Relaxed crystal structures

KBeAs (P-6m2), relaxed in r2SCAN:
{"group": "P-6m2", "cell": {"a": 3.873, "c": 5.231}, "sites": [["K", "1a", 0, 0, 0], ["Be", "1d", "1/3", "2/3", 0.5], ["As", "1f", "2/3", "1/3", 0.5]]}

Li3BeZn2As3 (Imm2), relaxed in r2SCAN:
{"group": "Imm2", "cell": {"a": 4.102, "b": 12.256, "c": 5.785}, "sites": [["Be", "2a", 0, 0, 0.99], ["Zn", "4d", 0, 0.3363, -0.0194], ["As", "2b", 0, 0.5, 0.256], ["As", "4d", 0, 0.1586, 0.2207], ["Li", "2a", 0, 0, 0.4991], ["Li", "4d", 0, 0.3266, 0.4762]]}

Li3BeZn2As3 (P3m1), relaxed in r2SCAN:
{"group": "P3m1", "cell": {"a": 4.104, "c": 10.012}, "sites": [["As", "1a", 0, 0, 0], ["As", "1b", "1/3", "2/3", 0.3131], ["As", "1c", "2/3", "1/3", 0.6559], ["Be", "1a", 0, 0, 0.2356], ["Zn", "1b", "1/3", "2/3", 0.5684], ["Zn", "1c", "2/3", "1/3", 0.9098], ["Li", "1b", "1/3", "2/3", 0.0701], ["Li", "1c", "2/3", "1/3", 0.4001], ["Li", "1a", 0, 0, 0.7434]]}

Li2Mg4GeAs2 (P3m1), relaxed in r2SCAN:
{"group": "P3m1", "cell": {"a": 4.417, "c": 10.81}, "sites": [["Ge", "1a", 0, 0, 0], ["As", "1b", "1/3", "2/3", 0.335], ["As", "1c", "2/3", "1/3", 0.6615], ["Mg", "1a", 0, 0, 0.2521], ["Mg", "1b", "1/3", "2/3", 0.5845], ["Mg", "1c", "2/3", "1/3", 0.9099], ["Mg", "1b", "1/3", "2/3", 0.0784], ["Li", "1c", "2/3", "1/3", 0.4182], ["Li", "1a", 0, 0, 0.7487]]}

Li3Mg3As2P (P3m1), relaxed in r2SCAN:
{"group": "P3m1", "cell": {"a": 4.318, "c": 10.572}, "sites": [["P", "1a", 0, 0, 0], ["As", "1b", "1/3", "2/3", 0.3317], ["As", "1c", "2/3", "1/3", 0.6692], ["Mg", "1a", 0, 0, 0.2454], ["Mg", "1b", "1/3", "2/3", 0.5842], ["Mg", "1c", "2/3", "1/3", 0.9212], ["Li", "1b", "1/3", "2/3", 0.0805], ["Li", "1c", "2/3", "1/3", 0.4157], ["Li", "1a", 0, 0, 0.7547]]}

Li2Mg3CuAs3 (P3m1), relaxed in r2SCAN:
{"group": "P3m1", "cell": {"a": 4.315, "c": 10.556}, "sites": [["As", "1a", 0, 0, 0], ["As", "1b", "1/3", "2/3", 0.3276], ["As", "1c", "2/3", "1/3", 0.6667], ["Mg", "1a", 0, 0, 0.2448], ["Mg", "1b", "1/3", "2/3", 0.5811], ["Mg", "1c", "2/3", "1/3", 0.9202], ["Cu", "1b", "1/3", "2/3", 0.0795], ["Li", "1c", "2/3", "1/3", 0.4121], ["Li", "1a", 0, 0, 0.7489]]}
